Relaxed structures from a DFT study of these cases:
- an O vacancy with added 2 H near the interface of amorphous SiO2 on amorphous InGaZnO4 (model 2)
- an O vacancy near the interface of amorphous SiO2 on amorphous InGaZnO4 (model 2)

They can include metastable forms and reference structures, such as a clean host or a free molecule. Learned potentials proposed many of the starting structures, and made any amorphous part.

A periodic cell (Ga20H2In20O149Si35Zn20, charge +2), relaxed in HSE06:
246
Lattice="11 0 0 0 11 0 0 0 26.7144" pbc="T T T"
In 8.331 5.659 0.045
O 6.935 1.389 0.132
In 10.972 9.02 0.059
O 3.527 9.054 0.112
Zn 8.989 1.123 0.182
O 7.208 3.876 0.547
Zn 10.694 3.479 0.591
O 6.736 6.854 0.746
Zn 5.84 0.064 0.876
O 6.78 9.408 0.921
O 9.715 10.533 0.985
Ga 2.531 10.508 1.054
Zn 2.678 7.567 1.201
O 9.777 7.843 1.355
Zn 2.324 2.578 1.662
O 3.977 6.273 1.724
O 4.203 0.024 1.779
O 9.501 2.374 1.768
O 1.464 9.165 1.803
O 0.968 4.08 2
O 1.595 0.855 2.093
O 9.045 5.31 2.072
Zn 10.727 6.486 2.276
In 8.492 9.212 2.257
Zn 10.527 0.728 2.396
In 7.892 3.408 2.593
In 5.751 6.645 2.59
O 3.442 3.321 2.994
O 1.479 6.811 2.952
In 2.855 5.264 3.179
O 6.59 2.024 3.423
Ga 4.529 10.26 3.441
O 7.457 7.629 3.484
Ga 1.598 8.565 3.618
O 8.906 10.784 3.556
O 6.763 5.068 3.667
In 0.081 3.595 3.788
Ga 8.501 5.973 3.806
O 3.489 8.774 3.776
O 6.312 10.168 3.783
Zn 4.774 2.401 3.989
Zn 1.895 0.726 4.09
O 0.215 1.638 4.274
Ga 7.338 0.638 4.415
O 9.167 4.018 4.386
O 4.436 6.26 4.441
O 10.053 6.695 4.442
O 3.795 0.616 4.491
O 0.877 9.976 4.607
Zn 10.111 0.12 5.117
O 1.51 4.647 5.099
Zn 6.855 8.665 5.12
Ga 5.749 5.151 5.335
Ga 3.68 7.704 5.463
O 4.569 3.67 5.584
O 1.736 7.769 5.576
O 8.616 1.293 5.659
O 5.019 8.963 6.011
Ga 2.777 3.714 6.134
In 0.218 6.324 6.107
O 6.165 0.862 6.186
O 8.231 9.491 6.21
O 6.61 6.663 6.263
In 9.03 3.193 6.375
O 7.062 4.18 6.41
O 2.5 1.885 6.525
Ga 1.059 9.452 6.463
In 4.3 10.977 6.456
O 0.003 10.971 6.92
Zn 6.161 2.596 7.077
O 9.523 5.242 7.14
O 3.886 6.718 7.069
Zn 7.856 0.307 7.275
O 2.654 9.883 7.271
Ga 0.891 1.464 7.424
O 10.85 2.959 7.433
Ga 7.693 5.68 7.425
Zn 5.509 7.716 7.542
O 10.825 8.34 7.535
Ga 8.991 8.742 7.653
O 2.761 4.199 7.911
O 8.015 2.219 8.132
O 0.983 6.135 8.229
Zn 3.316 2.336 8.43
Ga 2.884 6.012 8.393
O 4.449 0.492 8.545
O 8.232 7.25 8.461
Zn 10.93 4.523 8.55
O 5.218 2.933 8.708
O 8.325 10.036 8.86
O 1.683 1.467 9.137
O 7.084 5.088 9.23
O 5.35 8.62 9.181
In 3.521 9.686 9.161
Ga 0.594 7.82 9.294
O 2.524 7.765 9.576
Ga 5.4 4.436 9.734
Ga 8.549 2.729 9.788
O 4.15 5.785 9.837
Ga 8.677 6.134 9.934
Zn 9.753 10.624 10.069
O 9.927 1.564 10.223
O 9.512 4.395 10.172
O 0.394 9.56 10.161
In 5.205 1.365 10.317
O 10.36 7.024 10.449
In 6.982 8.981 10.372
Ga 0.667 2.056 10.514
O 1.169 3.83 10.889
O 4.426 3.272 11.037
O 3.497 10.745 11.012
O 7.256 2.293 11.073
Ga 3.783 7.167 11.114
O 7.885 7.148 11.258
O 6.073 10.728 11.282
Ga 2.87 4.044 11.642
O 8.643 9.811 11.599
In 1.591 10.211 11.713
Zn 10.621 4.622 11.886
O 5.366 7.935 11.936
H 6.011 4.959 11.993
O 0.95 1.178 12.092
In 9.662 8.081 12.245
O 2.795 8.411 12.191
O 3.048 5.812 12.288
In 7.538 0.516 12.485
Zn 6.792 3.534 12.588
In 4.43 9.774 12.713
In 6.734 6.486 12.881
O 10.88 6.29 12.991
Zn 1.643 7.209 13.178
O 0.373 9.013 13.305
O 2.667 3.475 13.38
O 6.199 2.002 13.537
O 8.106 4.728 13.507
O 10.383 3.523 13.608
O 8.954 0.778 13.845
O 2.441 10.544 13.759
In 1.023 2.168 13.871
H 10.646 6.083 13.91
O 8.309 7.541 13.878
O 5.662 10.617 14.111
In 3.461 5.11 14.334
O 5.285 6.246 14.446
Si 1.158 9.902 14.474
Si 9.174 4.093 14.574
Si 5.634 1.103 14.771
O 0.164 0.112 14.923
Si 9.526 0.035 15.122
O 2.188 6.601 15.062
O 4.165 1.591 15.243
O 9.006 9.53 15.293
Si 8.224 8.142 15.388
O 8.368 3.055 15.486
O 4.066 8.286 15.638
O 1.679 2.579 15.699
O 9.854 5.141 15.65
Si 5.326 7.274 15.739
O 6.64 8.177 15.738
O 1.488 9.001 15.76
O 6.619 1.205 16.058
Si 2.557 7.842 16.079
Si 3.183 2.466 16.166
O 3.903 4.036 16.181
O 9.205 0.797 16.495
Si 8.012 1.876 16.532
O 8.892 7.297 16.564
O 5.13 6.268 16.984
Si 9.428 5.868 17.073
Si 4.688 4.789 17.462
O 2.566 7.54 17.636
O 3.162 1.966 17.674
O 5.958 3.925 17.846
O 8.284 5.048 17.85
O 7.99 2.429 18.037
O 10.601 6.159 18.133
O 0.763 0.796 18.407
Si 7.43 3.855 18.525
O 3.661 4.858 18.667
Si 2.026 1.779 18.808
Si 2.589 7.934 19.215
O 9.887 9.783 19.23
O 1.415 3.197 19.267
O 3.003 9.467 19.454
Si 10.868 0.057 19.559
Si 10.869 6.551 19.701
O 1.14 7.533 19.767
O 2.91 1.086 19.97
O 3.658 7.057 20.023
O 7.385 3.921 20.122
Si 3.798 5.468 20.175
O 9.93 1.138 20.335
O 9.691 7.432 20.387
O 0.123 5.153 20.489
Si 2.571 10.611 20.53
Si 9.299 8.996 20.569
O 0.975 10.518 20.621
Si 1.257 4.003 20.663
O 5.252 5.239 20.747
O 7.71 9.048 20.928
O 2.644 4.759 21.037
Si 6.5 4.462 21.374
Si 9.395 0.588 21.772
O 0.978 2.884 21.788
O 9.828 9.979 21.802
O 7.777 0.529 21.872
O 3.204 10.474 21.977
O 5.903 3.245 22.245
O 7.344 5.499 22.235
Si 7.256 10.001 22.192
O 5.666 9.868 22.278
O 10.031 1.515 22.923
Si 4.429 10.598 22.995
Si 0.446 2.267 23.172
O 4.894 1.095 23.359
O 9.595 4.968 23.409
O 8.831 7.39 23.376
Si 8.25 5.879 23.509
Si 5.319 2.62 23.594
O 7.848 9.713 23.683
O 1.368 1.217 24.011
O 3.958 3.348 24.157
O 0.448 3.468 24.236
O 0.914 5.994 24.289
Si 8.868 8.657 24.378
O 3.946 9.898 24.357
Si 10.754 4.883 24.499
O 6.452 2.803 24.751
O 3.193 7.349 24.783
O 10.295 9.173 24.849
O 7.512 5.627 24.893
Si 4.007 8.637 25.346
Si 2.046 6.366 25.378
O 5.575 8.255 25.469
Si 1.188 1.263 25.63
Si 3.454 3.515 25.678
O 8.163 8.17 25.788
O 2.766 4.958 25.889
O 10.2 4.894 26.047
O 10.77 1.808 26.187
O 2.356 2.371 26.23
O 1.523 10.806 26.235
Si 6.332 2.852 26.365
Si 6.746 8.193 26.542
O 1.305 7.129 26.597
O 4.732 3.148 26.653

A periodic cell (Ga20H2In20O149Si35Zn20, charge +1, net moment 1 μB), relaxed in HSE06:
246
Lattice="11 0 0 0 11 0 0 0 26.7144" pbc="T T T"
In 8.338 5.665 0.037
O 6.953 1.387 0.129
In -0.001 9.042 0.079
O 3.541 9.065 0.121
Zn 9.009 1.144 0.201
O 7.232 3.874 0.524
Zn 10.712 3.502 0.614
O 6.733 6.853 0.739
Zn 5.868 0.07 0.902
O 6.818 9.418 0.918
O 9.745 10.557 0.993
Ga 2.554 10.529 1.089
Zn 2.693 7.577 1.216
O 9.804 7.873 1.375
Zn 2.342 2.598 1.708
O 3.994 6.284 1.732
O 4.234 0.027 1.795
O 9.507 2.394 1.76
O 1.481 9.181 1.811
O 0.982 4.09 2.025
O 1.631 0.874 2.129
O 9.055 5.335 2.061
Zn 10.744 6.519 2.309
In 8.521 9.245 2.273
Zn 10.553 0.761 2.422
In 7.915 3.441 2.596
In 5.767 6.674 2.598
O 3.487 3.358 3.003
O 1.51 6.835 2.958
In 2.884 5.292 3.216
O 6.613 2.057 3.414
O 7.483 7.663 3.471
Ga 4.562 10.289 3.478
Ga 1.627 8.594 3.63
O 8.932 10.834 3.552
O 6.783 5.098 3.665
In 0.108 3.632 3.833
Ga 8.519 6.005 3.804
O 3.522 8.793 3.753
O 6.354 10.216 3.785
Zn 4.811 2.438 4.017
Zn 1.915 0.792 4.172
O 0.197 1.66 4.257
Ga 7.367 0.689 4.422
O 9.181 4.057 4.392
O 4.474 6.298 4.439
O 10.09 6.708 4.429
O 3.839 0.66 4.488
O 0.913 10.011 4.614
Zn 10.1 0.139 5.145
O 1.558 4.661 5.12
Zn 6.883 8.714 5.127
Ga 5.771 5.192 5.346
Ga 3.718 7.759 5.457
O 4.596 3.697 5.617
O 1.776 7.796 5.571
O 8.621 1.356 5.666
O 5.023 9.051 5.992
In 0.257 6.347 6.121
O 6.155 0.972 6.243
Ga 2.801 3.663 6.163
O 6.666 6.765 6.2
O 8.297 9.574 6.151
O 2.444 1.849 6.396
In 9.042 3.256 6.406
O 7.081 4.265 6.419
In 4.269 0.128 6.505
Ga 1.093 9.49 6.464
O 0.007 10.993 6.922
O 3.949 6.728 7.033
O 9.588 5.309 7.123
Zn 6.152 2.711 7.194
Zn 7.837 0.396 7.286
Ga 7.786 5.818 7.347
O 2.684 9.924 7.272
Ga 0.913 1.494 7.415
O 10.874 3.002 7.436
Zn 5.541 7.786 7.503
O 10.88 8.365 7.513
Ga 9.061 8.862 7.612
O 2.781 4.18 7.925
O 8.034 2.298 8.142
O 1.043 6.143 8.23
Ga 2.951 6.015 8.359
O 8.316 7.388 8.428
O 4.393 0.64 8.595
Zn 0.041 4.498 8.65
O 8.348 10.134 8.814
Zn 3.292 2.535 8.862
O 5.369 3.071 8.92
O 1.621 1.456 9.132
O 7.21 5.276 9.09
O 5.415 8.752 9.095
In 3.549 9.744 9.157
Ga 0.644 7.834 9.278
O 2.571 7.793 9.546
O 4.247 5.845 9.749
Ga 8.524 2.763 9.822
Ga 5.631 4.647 9.783
Ga 8.736 6.204 9.88
Zn 9.79 10.62 10.037
O 0.428 9.571 10.128
O 9.453 4.423 10.184
O 9.851 1.552 10.28
In 7.011 9.017 10.336
In 5.229 1.371 10.392
O 10.402 7.04 10.434
Ga 0.608 2.002 10.528
O 0.977 3.836 10.764
O 3.767 2.806 10.854
O 3.498 10.641 11.043
O 7.239 2.305 11.12
Ga 3.748 7.141 11.069
O 7.921 7.15 11.262
O 6.105 10.718 11.319
H 5.969 4.738 11.473
Ga 2.643 3.956 11.64
O 8.671 9.8 11.551
In 1.587 10.175 11.74
O 5.365 7.902 11.847
Zn 10.525 4.603 11.893
O 0.893 1.143 12.113
O 3.008 5.733 12.126
In 9.701 8.089 12.246
O 2.769 8.322 12.228
In 7.643 0.554 12.415
Zn 6.552 3.515 12.675
In 4.405 9.694 12.734
In 6.774 6.617 12.899
O 10.862 6.268 13.003
Zn 1.728 6.992 13.182
O 0.316 9.047 13.266
O 2.292 3.584 13.384
O 6.184 1.845 13.508
O 7.902 4.78 13.461
O 10.171 3.513 13.577
O 9.042 0.749 13.813
O 2.433 10.469 13.776
In 0.854 2.159 13.902
H 10.628 6.057 13.921
O 8.325 7.646 13.929
In 3.744 4.925 14.172
O 5.556 10.49 14.201
O 5.389 6.443 14.406
Si 8.982 4.121 14.53
Si 1.143 9.826 14.472
Si 5.582 0.997 14.772
O 0.188 0.042 15.001
O 2.383 6.466 15.005
Si 9.551 0.059 15.148
O 4.14 1.595 15.21
O 8.129 3.096 15.415
O 8.956 9.609 15.432
Si 8.228 8.197 15.462
O 9.701 5.122 15.621
O 1.61 2.445 15.722
O 4.074 8.32 15.723
O 1.445 8.816 15.683
Si 5.347 7.326 15.777
O 6.673 8.209 15.909
Si 2.585 7.726 16.031
O 6.589 1.117 16.052
Si 3.126 2.415 16.158
O 3.808 3.979 16.218
O 9.233 0.953 16.439
Si 7.934 1.899 16.491
O 8.964 7.332 16.586
O 5.1 6.212 16.928
Si 9.359 5.853 17.065
Si 4.61 4.76 17.441
O 2.53 7.445 17.604
O 3.144 1.884 17.663
O 8.16 5.093 17.821
O 5.871 3.892 17.865
O 7.94 2.459 17.995
O 10.541 6.039 18.142
O 0.745 0.745 18.421
Si 7.354 3.867 18.503
O 3.62 4.865 18.677
Si 2.018 1.723 18.801
Si 2.547 7.881 19.166
O 9.87 9.741 19.249
O 1.421 3.147 19.27
O 2.953 9.422 19.399
Si 10.86 0.009 19.575
Si 10.838 6.486 19.689
O 1.093 7.488 19.716
O 2.898 1.03 19.97
O 3.605 7.046 20.036
O 7.353 3.925 20.103
Si 3.776 5.459 20.182
O 9.931 1.094 20.355
O 9.67 7.379 20.388
O 0.124 5.106 20.498
Si 2.562 10.549 20.509
Si 9.292 8.947 20.587
O 0.966 10.464 20.635
Si 1.262 3.957 20.663
O 5.235 5.258 20.76
O 2.643 4.719 21.05
O 7.707 9.01 20.957
Si 6.487 4.468 21.367
Si 9.406 0.545 21.795
O 0.983 2.837 21.788
O 9.827 9.931 21.82
O 7.789 0.497 21.896
O 3.22 10.394 21.945
O 5.894 3.251 22.242
O 7.357 5.49 22.223
Si 7.266 9.972 22.22
O 5.678 9.844 22.309
O 10.05 1.472 22.943
Si 4.421 10.579 22.984
Si 0.458 2.242 23.183
O 4.861 1.094 23.308
O 9.615 4.965 23.401
O 8.846 7.378 23.377
Si 8.263 5.866 23.5
Si 5.308 2.609 23.583
O 7.861 9.693 23.711
O 1.389 1.21 24.033
O 3.959 3.343 24.163
O 0.459 3.463 24.224
O 0.937 5.989 24.294
Si 8.89 8.636 24.392
O 3.938 9.906 24.36
Si 10.772 4.88 24.496
O 6.447 2.766 24.738
O 3.215 7.354 24.793
O 7.521 5.605 24.879
O 10.315 9.154 24.864
Si 2.064 6.372 25.387
Si 4.019 8.651 25.357
O 5.594 8.287 25.471
Si 1.209 1.274 25.654
Si 3.47 3.519 25.688
O 8.182 8.133 25.796
O 2.788 4.965 25.894
O 10.212 4.895 26.04
O 10.791 1.829 26.196
O 2.374 2.381 26.245
O 1.543 10.819 26.264
Si 6.35 2.846 26.356
Si 6.763 8.199 26.548
O 1.324 7.137 26.602
O 4.755 3.154 26.651

A periodic cell (Ga20H2In20O149Si35Zn20), relaxed in HSE06:
246
Lattice="11 0 0 0 11 0 0 0 26.7144" pbc="T T T"
In 8.341 5.675 0.028
O 6.959 1.39 0.118
In 0.009 9.057 0.085
O 3.545 9.073 0.129
Zn 9.018 1.157 0.205
O 7.241 3.878 0.503
Zn 10.718 3.519 0.617
O 6.723 6.856 0.726
Zn 5.886 0.083 0.924
O 6.838 9.429 0.907
O 9.758 10.572 0.988
Ga 2.562 10.546 1.107
Zn 2.692 7.586 1.226
O 9.809 7.889 1.371
O 9.507 2.407 1.745
Zn 2.348 2.604 1.73
O 4 6.288 1.717
O 4.248 0.035 1.799
O 1.478 9.197 1.809
O 0.99 4.099 2.023
O 9.059 5.348 2.041
O 1.65 0.884 2.148
Zn 10.747 6.547 2.323
In 8.531 9.262 2.278
Zn 10.567 0.778 2.433
In 7.921 3.454 2.589
In 5.769 6.685 2.594
O 1.527 6.858 2.943
O 3.513 3.377 2.991
In 2.893 5.305 3.215
O 6.621 2.066 3.398
O 7.493 7.673 3.454
Ga 4.58 10.302 3.488
O 8.946 10.855 3.54
O 6.788 5.11 3.649
Ga 1.635 8.617 3.633
O 3.533 8.806 3.729
In 0.116 3.658 3.839
Ga 8.526 6.012 3.794
O 6.379 10.235 3.77
Zn 4.825 2.453 4.027
Zn 1.931 0.844 4.24
O 0.187 1.681 4.234
Ga 7.38 0.712 4.428
O 9.181 4.08 4.369
O 4.486 6.317 4.419
O 10.107 6.72 4.399
O 3.874 0.672 4.499
O 0.931 10.039 4.615
Zn 10.102 0.139 5.148
O 1.57 4.691 5.095
Zn 6.912 8.726 5.123
Ga 5.774 5.21 5.342
Ga 3.731 7.778 5.437
O 4.59 3.722 5.604
O 1.79 7.819 5.554
O 8.645 1.387 5.652
O 5.04 9.072 5.955
Ga 2.797 3.675 6.145
In 0.254 6.382 6.129
O 8.347 9.593 6.109
O 6.187 1.011 6.241
O 6.674 6.796 6.175
O 2.394 1.867 6.293
In 9.056 3.295 6.4
O 7.083 4.293 6.399
In 4.327 0.132 6.516
Ga 1.115 9.52 6.467
O 0.02 0.015 6.917
O 3.964 6.74 7
O 9.594 5.342 7.066
Zn 6.176 2.753 7.241
Zn 7.872 0.442 7.292
Ga 7.805 5.857 7.322
O 2.714 9.958 7.258
Ga 0.919 1.526 7.397
O 10.894 3.043 7.422
Zn 5.546 7.804 7.491
O 10.904 8.384 7.492
Ga 9.08 8.901 7.601
O 2.768 4.179 7.907
O 8.06 2.344 8.109
O 1.06 6.155 8.219
Ga 2.971 6.022 8.331
O 8.353 7.417 8.398
O 4.425 0.704 8.597
Zn 0.129 4.48 8.703
O 8.365 10.175 8.783
Zn 3.337 2.572 8.889
O 5.377 3.158 8.947
O 7.246 5.317 9.049
O 5.457 8.873 9.007
O 1.662 1.476 9.09
In 3.56 9.799 9.159
Ga 0.661 7.857 9.274
O 2.585 7.829 9.514
O 4.269 5.885 9.69
Ga 8.548 2.76 9.81
Ga 5.694 4.72 9.848
Ga 8.761 6.223 9.856
Zn 9.79 10.625 10.036
O 0.442 9.595 10.106
O 9.903 1.561 10.223
O 9.465 4.432 10.174
In 5.305 1.436 10.409
O 10.423 7.055 10.422
In 6.974 9.038 10.37
Ga 0.655 1.985 10.505
O 0.982 3.837 10.715
O 3.735 2.767 10.881
O 7.261 2.187 11.002
Ga 3.742 7.148 11.026
O 3.47 10.632 11.043
O 7.948 7.155 11.25
H 6.043 4.874 11.444
O 6.071 10.719 11.391
O 8.665 9.817 11.53
Ga 2.635 3.956 11.643
O 5.381 7.927 11.703
In 1.581 10.147 11.757
Zn 10.527 4.589 11.885
O 0.9 1.141 12.102
O 3.032 5.728 12.074
O 2.775 8.297 12.23
In 9.68 8.088 12.254
In 7.678 0.633 12.384
In 4.431 9.671 12.696
In 6.739 6.555 12.824
O 10.877 6.253 12.993
Zn 1.78 6.92 13.183
O 0.288 9.053 13.251
O 2.174 3.676 13.377
O 6.21 1.745 13.586
O 10.103 3.504 13.56
Zn 6.054 3.647 13.58
O 7.788 4.774 13.607
O 9.072 0.727 13.814
O 2.419 10.435 13.784
In 0.821 2.179 13.876
H 10.646 6.027 13.906
O 8.282 7.629 13.911
In 3.848 4.878 14.133
O 5.297 6.777 14.255
O 5.487 10.377 14.277
Si 1.13 9.791 14.474
Si 8.935 4.088 14.555
Si 5.57 0.877 14.826
O 2.464 6.442 15.002
O 0.186 10.994 15.04
Si 9.555 0.024 15.151
O 4.15 1.549 15.243
O 8.082 3.033 15.43
Si 8.212 8.166 15.447
O 8.942 9.579 15.427
O 1.593 2.36 15.699
O 9.709 5.026 15.669
Si 5.324 7.398 15.739
O 1.412 8.745 15.662
O 4.047 8.373 15.892
O 6.689 8.195 15.993
O 6.578 1.019 16.111
Si 2.578 7.692 16.05
Si 3.101 2.363 16.157
O 3.721 3.928 16.254
O 9.226 0.91 16.453
Si 7.915 1.834 16.513
O 8.989 7.285 16.54
O 5.097 6.138 16.761
Si 9.351 5.819 17.068
Si 4.592 4.738 17.385
O 2.441 7.383 17.622
O 3.109 1.814 17.661
O 5.857 3.866 17.813
O 8.141 5.079 17.833
O 7.924 2.429 18.008
O 10.513 6.022 18.169
O 0.711 0.723 18.44
Si 7.324 3.845 18.481
O 3.663 4.895 18.667
Si 1.992 1.696 18.803
Si 2.5 7.863 19.165
O 1.413 3.134 19.259
O 9.846 9.718 19.275
O 2.901 9.411 19.384
Si 10.834 10.988 19.594
Si 10.811 6.468 19.71
O 1.059 7.478 19.76
O 2.865 1.015 19.988
O 3.577 7.056 20.042
O 7.299 3.91 20.084
Si 3.779 5.472 20.174
O 9.905 1.076 20.372
O 9.64 7.356 20.417
O 0.113 5.085 20.513
Si 2.534 10.528 20.51
Si 9.271 8.926 20.614
Si 1.262 3.944 20.653
O 0.939 10.45 20.659
O 5.225 5.297 20.797
O 2.645 4.708 21.024
O 7.687 9.002 20.984
Si 6.472 4.47 21.36
Si 9.397 0.534 21.817
O 0.99 2.821 21.781
O 9.807 9.917 21.846
O 7.779 0.493 21.928
O 3.211 10.361 21.937
O 5.875 3.255 22.235
O 7.379 5.469 22.208
Si 7.254 9.967 22.246
O 5.668 9.842 22.333
O 10.055 1.467 22.953
Si 4.4 10.578 22.985
Si 0.466 2.239 23.182
O 4.829 1.101 23.288
O 9.635 4.974 23.389
O 8.843 7.379 23.369
Si 8.274 5.858 23.488
Si 5.292 2.61 23.576
O 7.852 9.686 23.735
O 1.397 1.211 24.035
O 3.953 3.352 24.162
O 0.473 3.47 24.211
O 0.954 5.995 24.29
Si 8.893 8.627 24.397
O 3.918 9.918 24.367
Si 10.788 4.886 24.49
O 6.438 2.753 24.724
O 3.229 7.361 24.797
O 7.531 5.591 24.864
O 10.317 9.147 24.866
Si 2.074 6.382 25.39
Si 4.022 8.664 25.366
O 5.602 8.316 25.465
Si 1.218 1.283 25.659
Si 3.473 3.527 25.692
O 8.187 8.109 25.794
O 2.794 4.973 25.897
O 10.22 4.902 26.028
O 10.799 1.843 26.187
O 2.381 2.39 26.244
Si 6.355 2.847 26.344
O 1.553 10.831 26.272
Si 6.767 8.207 26.547
O 4.763 3.161 26.644
O 1.33 7.151 26.597

A periodic cell (Ga20In20O150Si35Zn20), relaxed in r2SCAN:
245
Lattice="11 0 0 0 11 0 0 0 26.7144" pbc="T T T"
O 4.746 3.139 0.049
In 8.263 5.795 0.034
O 1.358 6.997 0.079
In 0.015 9.174 0.074
Zn 8.967 1.21 0.245
O 6.974 1.444 0.336
Zn 10.696 3.499 0.577
O 7.22 3.977 0.589
O 6.575 6.968 0.675
O 6.85 9.556 0.833
O 9.747 10.63 0.967
Ga 2.6 10.588 1.109
Zn 2.879 7.765 1.18
O 9.864 7.904 1.305
Zn 6.038 0.219 1.495
Zn 0.043 6.381 1.637
Zn 2.355 2.636 1.72
O 3.914 6.301 1.728
O 9.557 2.449 1.792
O 1.531 9.164 1.771
O 0.99 4.196 1.927
O 4.214 10.969 1.925
O 9.14 5.463 1.988
O 1.602 0.915 2.082
In 8.53 9.296 2.2
Zn 10.549 0.779 2.462
In 7.979 3.54 2.632
In 5.701 6.77 2.606
O 3.443 3.399 3.047
O 1.164 6.751 3.218
O 6.633 2.11 3.32
In 2.827 5.377 3.263
O 7.468 7.794 3.352
O 3.536 8.616 3.537
O 6.42 10.399 3.504
O 9.018 10.837 3.528
O 6.851 5.201 3.573
Ga 8.58 6.2 3.63
Ga 1.635 8.536 3.608
Ga 4.571 10.159 3.676
In 0.2 3.615 3.781
Zn 4.83 2.433 3.959
Zn 1.965 0.754 4.113
O 0.283 1.656 4.264
O 9.312 4.18 4.313
Ga 7.396 0.767 4.396
O 3.853 0.691 4.481
O 4.475 6.269 4.463
O 0.984 9.986 4.59
O 1.685 4.637 5.095
O 9.485 6.88 5.092
Zn 10.128 0.115 5.15
Zn 6.944 8.76 5.17
Ga 5.891 5.217 5.298
O 8.706 1.448 5.518
Ga 3.866 7.78 5.522
O 5.002 9.293 5.541
O 4.775 3.67 5.586
O 1.922 7.82 5.58
In 0.422 6.353 6.011
O 6.667 6.9 5.969
Ga 2.947 3.597 6.109
O 6.225 1.069 6.201
O 8.338 9.72 6.163
In 9.204 3.281 6.364
O 7.305 4.463 6.361
In 4.317 0.263 6.538
O 2.586 1.81 6.5
Ga 8.33 6.19 6.55
Ga 1.2 9.494 6.473
O 0.073 10.981 6.881
O 9.864 5.248 7.066
Zn 7.914 0.439 7.25
Zn 6.356 2.873 7.233
O 0.112 3.065 7.239
O 4.152 6.888 7.151
O 2.8 9.935 7.279
Ga 0.942 1.478 7.448
O 10.951 8.396 7.497
Ga 9.156 8.977 7.636
O 3.173 4.105 7.852
Zn 5.936 7.234 7.921
O 8.205 2.249 7.983
O 1.338 6.194 7.989
O 8.29 7.373 8.048
Ga 3.124 5.912 8.278
Zn 0.158 4.611 8.523
O 4.463 0.759 8.658
Zn 3.238 2.384 8.805
O 5.553 8.893 8.864
O 8.461 10.167 8.892
O 6.552 5.832 9.137
O 1.62 1.359 9.165
O 6.166 3.126 9.182
Ga 0.568 7.631 9.209
In 3.663 9.722 9.175
Ga 8.375 6.133 9.592
O 10.311 6.35 9.674
Ga 8.334 2.721 9.784
O 2.401 7.99 9.821
O 9.891 1.722 10.019
O 3.879 5.754 9.969
Ga 5.474 4.632 10.09
O 0.894 4.035 10.27
O 8.786 4.426 10.33
In 7.014 9.136 10.276
In 5.424 1.522 10.395
Zn 9.735 10.802 10.406
O 4.026 3.166 10.536
O 10.873 8.96 10.467
Ga 0.619 1.958 10.615
O 7.952 7.294 11.041
O 3.262 10.51 11.062
Ga 3.496 7.101 11.247
O 7.369 2.026 11.306
Ga 2.528 4.002 11.259
Zn 10.456 5.049 11.251
O 5.887 10.691 11.324
In 1.421 9.773 11.65
O 8.496 9.861 11.685
O 0.215 0.463 11.834
O 5.198 7.876 11.784
O 5.953 4.761 11.912
O 1.837 2.472 11.976
In 9.626 8.101 12.183
O 2.805 5.505 12.342
O 10.751 6.382 12.545
In 6.68 6.538 12.64
O 2.694 8.214 12.584
In 7.386 0.357 12.684
In 4.365 9.695 12.667
Zn 7.106 3.416 12.781
Zn 1.285 6.999 13.406
O 0.276 8.919 13.488
In 0.945 1.638 13.602
O 6.136 1.944 13.713
O 8.307 4.467 13.812
O 8.194 7.499 13.79
O 2.133 10.791 13.816
O 10.444 2.913 13.978
O 5.571 10.502 14.138
O 8.613 0.273 14.243
In 3.533 5.093 14.236
O 5.309 6.272 14.383
O 2.526 3.238 14.518
Si 1.036 9.866 14.578
Si 9.347 3.724 14.815
Si 5.603 0.957 14.887
O 2.217 6.5 15.133
O 0.007 10.972 15.195
O 4.132 1.356 15.45
Si 8.226 7.827 15.385
Si 9.406 10.648 15.442
O 9.245 9.048 15.627
Si 5.377 7.255 15.704
O 4.102 8.249 15.669
Si 3.28 2.649 15.814
O 8.439 2.771 15.797
O 6.678 8.173 15.756
O 1.588 8.982 15.801
O 10.129 4.705 15.915
Si 2.603 7.775 16.086
O 6.518 1.006 16.223
O 4.247 3.978 16.158
O 8.605 6.675 16.437
Si 7.942 1.578 16.741
O 8.994 0.354 16.828
O 2.267 2.3 16.992
O 5.24 6.266 16.981
Si 9.536 5.563 17.149
Si 4.895 4.77 17.456
O 2.6 7.467 17.656
O 6.182 4.005 17.952
O 10.616 6.298 18.128
O 0.455 0.869 18.247
O 8.682 4.664 18.185
O 7.853 2.112 18.268
Si 1.738 1.863 18.441
O 3.78 4.758 18.608
Si 7.569 3.631 18.696
O 1.276 3.195 19.217
Si 2.643 7.891 19.215
O 2.905 1.072 19.264
O 9.877 9.776 19.286
O 3.084 9.426 19.439
Si 10.784 0.114 19.517
Si 10.902 6.59 19.707
O 1.191 7.559 19.817
O 3.707 6.975 20.002
Si 3.851 5.377 20.115
Si 2.648 10.775 20.226
O 7.429 3.711 20.294
O 9.888 1.167 20.374
O 0.142 5.179 20.492
O 9.746 7.444 20.472
O 1.056 10.703 20.459
Si 1.236 3.986 20.623
Si 9.343 9.001 20.644
O 5.277 5.121 20.757
O 2.669 4.674 20.946
O 7.756 9.047 21.005
Si 6.519 4.379 21.444
O 3.374 10.953 21.648
Si 9.411 0.607 21.824
O 0.988 2.876 21.775
O 9.907 10.012 21.847
O 7.792 0.534 21.937
O 7.356 5.491 22.228
O 5.655 9.882 22.233
Si 7.25 10.01 22.233
O 5.923 3.212 22.381
Si 4.396 10.663 22.863
O 10.046 1.552 22.965
Si 0.473 2.298 23.187
O 9.633 4.999 23.409
O 8.837 7.401 23.37
O 4.958 1.028 23.518
Si 8.264 5.883 23.497
Si 5.365 2.569 23.727
O 7.839 9.715 23.723
O 1.393 1.245 24.031
O 3.711 9.77 24.026
O 3.991 3.298 24.247
O 0.5 3.524 24.23
O 0.937 6.043 24.388
Si 8.871 8.652 24.398
Si 10.773 4.921 24.524
O 6.489 2.76 24.884
O 7.501 5.609 24.864
O 3.21 7.315 24.898
O 10.307 9.164 24.855
Si 3.978 8.718 25.227
O 5.579 8.476 25.349
Si 2.082 6.32 25.498
Si 1.181 1.283 25.655
Si 3.485 3.471 25.765
O 8.138 8.129 25.781
O 2.79 4.908 25.95
O 10.187 4.944 26.063
O 10.752 1.855 26.154
O 2.366 2.346 26.278
O 1.502 10.826 26.27
Si 6.36 2.864 26.502
Si 6.695 8.337 26.501
O 3.514 9.197 26.693
